Relaxed surfaces of Pt4Ni28BAsGe30 (P1)

Miller indices refer to the conventional cell with roughly a = 10.8 Å, b = 6.8 Å, c = 11.8 Å, alpha = 89.2°, beta = 90.0°, gamma = 90.0°. A slab's termination, or an adsorbate's site, needn't be the most stable one. Unless it was free, the lattice is the bulk crystal's, which may come from another functional.

A (001) slab (1 As, 1 B, 30 Ge, 28 Ni and 4 Pt atoms), relaxed in r2SCAN with the first 26 atoms held:
64
Lattice="6.8179 0 0 -0.0557 10.7091 0 0 0 25.215" pbc="T T F"
Ni 1.021 0.014 10.908
Ni 4.407 2.638 10.897
Ni 0.988 5.369 10.874
Ni 4.38 8.012 10.892
Ni 0.441 2.684 11.242
Ni 3.804 5.335 11.214
Ni 0.407 8.059 11.241
Ni 3.802 10.677 11.235
Ge 5.853 1.017 12.026
Ge 5.819 6.356 12.003
Ge 2.436 1.6 12.088
Ge 2.396 6.996 12.064
Ge 4.157 3.716 12.994
Ge 0.741 4.324 12.998
Ge 4.108 9.059 13.024
Ge 0.759 9.699 13.062
Ni 6.16 2.654 13.843
Ni 6.13 7.99 13.753
Ni 2.729 5.363 13.851
Ni 2.731 10.612 14.148
Ni 5.515 10.7 14.125
Ni 2.159 2.721 14.164
Ni 5.6 5.291 14.163
Ni 2.188 8.08 14.231
Ge 4.189 1.76 14.929
Ge 4.2 6.955 14.911
Ge 0.871 3.642 7.239
Ge 4.271 4.383 7.243
Ge 0.839 8.995 7.229
Ge 4.237 9.74 7.237
Ni 2.892 2.709 8.135
Ni 6.29 5.302 8.136
Ni 2.857 8.074 8.135
Ni 6.259 10.659 8.119
Ni 5.641 2.748 8.339
Ni 5.614 8.11 8.33
Ni 2.188 10.624 8.343
Ni 2.219 5.27 8.364
Ge 4.256 1.009 8.999
Ge 0.843 1.651 9.008
Ge 4.226 6.375 8.997
Ge 0.811 7.015 9.008
Ge 5.823 4.287 10.148
Ge 5.805 9.655 10.143
Ge 2.409 3.699 10.156
Ge 2.385 9.075 10.158
Ge 0.758 1.047 14.927
Ge 0.723 6.426 14.904
Ge 5.799 9.028 15.928
Ge 5.794 3.671 16.078
As 2.379 4.384 16.089
B 2.45 9.512 16.06
Pt 4.188 0.024 16.67
Ni 1.009 2.681 16.762
Ni 4.416 5.389 16.77
Pt 1.064 8.08 16.822
Ni 0.347 5.363 16.935
Ni 3.71 2.715 16.982
Pt 0.302 0.106 17.115
Pt 3.745 7.993 17.052
Ge 2.362 1.035 17.94
Ge 5.824 6.999 17.953
Ge 5.666 1.833 18.07
Ge 2.322 6.239 18.126
